Relaxed crystal structures

MgAlSiP3 (C222), relaxed in r2SCAN:
{"group": "C222", "cell": {"a": 15.929, "b": 5.481, "c": 5.695}, "sites": [["Al", "2a", 0, 0, 0], ["Al", "2c", 0.5, 0, 0.5], ["Mg", "4e", 0.3292, 0, 0], ["Si", "4f", 0.1657, 0, 0.5], ["P", "8l", 0.0844, 0.2344, 0.2585], ["P", "4k", 0.25, 0.25, 0.7115]]}

MgAlSiP3 (Cm), relaxed in r2SCAN:
{"group": "Im", "cell": {"a": 11.651, "b": 3.818, "c": 5.623, "beta": 90.06}, "sites": [["Mg", "2a", 0, 0, 0], ["Al", "2a", 0.331, 0, -0.002], ["Si", "2a", 0.6654, 0, -0.0154], ["P", "2a", 0.5029, 0, 0.7831], ["P", "2a", 0.8189, 0, 0.7436], ["P", "2a", 0.1746, 0, 0.7215]]}

MgAlSiP3 (C2221), relaxed in r2SCAN:
{"group": "C222_1", "cell": {"a": 15.804, "b": 5.694, "c": 5.529}, "sites": [["Al", "4a", 0.7462, 0, 0], ["Mg", "4a", 0.0861, 0, 0], ["Si", "4a", 0.4185, 0, 0], ["P", "4b", 0, 0.718, 0.25], ["P", "8c", 0.8326, 0.2666, 0.2202]]}

MgAlSiAs3 (C2221), relaxed in r2SCAN:
{"group": "C222_1", "cell": {"a": 16.49, "b": 5.88, "c": 5.738}, "sites": [["Al", "4a", 0.7461, 0, 0], ["Mg", "4a", 0.0863, 0, 0], ["Si", "4a", 0.4184, 0, 0], ["As", "4b", 0, 0.7238, 0.25], ["As", "8c", 0.8326, 0.2635, 0.2232]]}

Mg2BeSi3P6 (I-42d), relaxed in r2SCAN:
{"group": "I-42d", "cell": {"a": 5.475, "c": 31.249}, "sites": [["Be", "4a", 0, 0, 0], ["Mg", "8c", 0, 0, 0.3308], ["Si", "4b", 0, 0, 0.5], ["Si", "8c", 0, 0, 0.1675], ["P", "8d", 0.2187, 0.25, 0.125], ["P", "16e", 0.2303, 0.7289, 0.038]]}

MgSiBP3 (Cc), relaxed in r2SCAN:
{"group": "Cc", "cell": {"a": 11.083, "b": 6.392, "c": 5.867, "beta": 89.89}, "sites": [["Mg", "4a", 0, 0.3386, 0], ["Si", "4a", 0.1747, 0.8388, 0.0128], ["B", "4a", 0.8342, 0.8562, 0.0158], ["P", "4a", 0.2012, 0.8254, 0.3971], ["P", "4a", 0.82, 0.8676, 0.361], ["P", "4a", 0.9906, 0.274, 0.4228]]}

MgAlSiP3 (Cc), relaxed in r2SCAN:
{"group": "Cc", "cell": {"a": 6.678, "b": 11.869, "c": 6.564, "beta": 106.45}, "sites": [["Mg", "4a", 0, 0.086, 0], ["Si", "4a", -0.0166, 0.4188, -0.0053], ["Al", "4a", -0.0023, 0.7453, 0.004], ["P", "4a", 0.1394, 0.0941, 0.3944], ["P", "4a", 0.0997, 0.4241, 0.3594], ["P", "4a", 0.1272, 0.7312, 0.379]]}

MgSi3P2 (I-4m2), relaxed in r2SCAN:
{"group": "I-4m2", "cell": {"a": 3.806, "c": 17.156}, "sites": [["Mg", "2a", 0, 0, 0], ["P", "4f", 0, 0.5, 0.0948], ["Si", "4e", 0, 0, 0.3296], ["Si", "2d", 0, 0.5, 0.75]]}
